Monoclinic KNaIn2As2 from first principles

KNaIn2As2 was built from RbInAs (C2/m; itself a constructed crystal) by replacing Rb by Na, then making a 1 + 1 superlattice of Na and K (100) planes (on the ordered crystal's own axes).

How was it computed?
The geometry is from HSE06 (VASP, 450 eV cutoff) under symmetry constraints. Values from r2SCAN (VASP) and the machine-learned potential SevenNet-0 follow a separate relaxation.

Computing times, on virtual CPUs of a shared Intel Xeon server
Method | k-points | One run
HSE06 (VASP) | 4×4×2 | not given
r2SCAN (VASP) | 6×6×3 | not given
MS2 (GPAW) | 6×6×3 | 2.1 min on 4 CPUs
MS0 (VASP) | 6×6×3 | not given
PBE0 (VASP) | 3×3×2 | not given
SevenNet-0 | n/a | under 1 s on 1 CPU
One run is the wall time to compute the 6-atom cell from scratch, at fixed geometry with those k-points, plus any analysis of its bands, orbitals and charges, which differs between methods. Semilocal runs correct the energies, forces and stresses of HSE06 (VASP) for a coarse k-mesh, and a single run's time leaves them out.

The HSE06 k-mesh is coarse, which can put its gap about 0.05 eV off.

Where are the atoms?
The crystal is monoclinic (Cm). Its primitive cell in POSCAR format:
KNaIn2As2
1.0
-4.2885 0 0
2.1443 1.0126 -5.345
0 -7.6794 -0.0179
As K Na In
2 1 1 2
Direct
0.817 0.634 0.2339
0.1788 0.3577 0.7634
0.879 0.7579 0.6639
0.1272 0.2545 0.3403
0.6198 0.2396 0.9474
0.3781 0.7563 0.0511

K has 4 As at 3.21 to 3.25 Å; Na has 4 As at 3.19 to 3.32 Å.

What does the calculation predict?
Property | Method and value
Band gap (eV) | HSE06 gives 0.71, r2SCAN gives 0.55
Formation energy (eV/atom) | HSE06 gives −0.461, r2SCAN gives −0.525, SevenNet-0 gives −0.409
Volume per atom (Å³) | HSE06 gives 29.35, r2SCAN gives 29.25, SevenNet-0 gives 30.71
Bulk modulus (GPa) | SevenNet-0 gives 17
Harmonic-mean electron mass (m_e) | r2SCAN gives 0.156
Harmonic-mean hole mass (m_e) | r2SCAN gives 0.63

In HSE06 the gap is indirect. PBE0 typically makes a semiconductor's gap 0.5 eV too wide. The hybrid PBE0 in the program VASP disagrees on the band gap, giving 1.33 eV. Local-orbital LDA in the program SIESTA disagrees on the band gap, giving 0.14 eV.

What is known of its stability?
At 0 K, SevenNet-0 finds no imaginary vibration in a supercell of 24 atoms.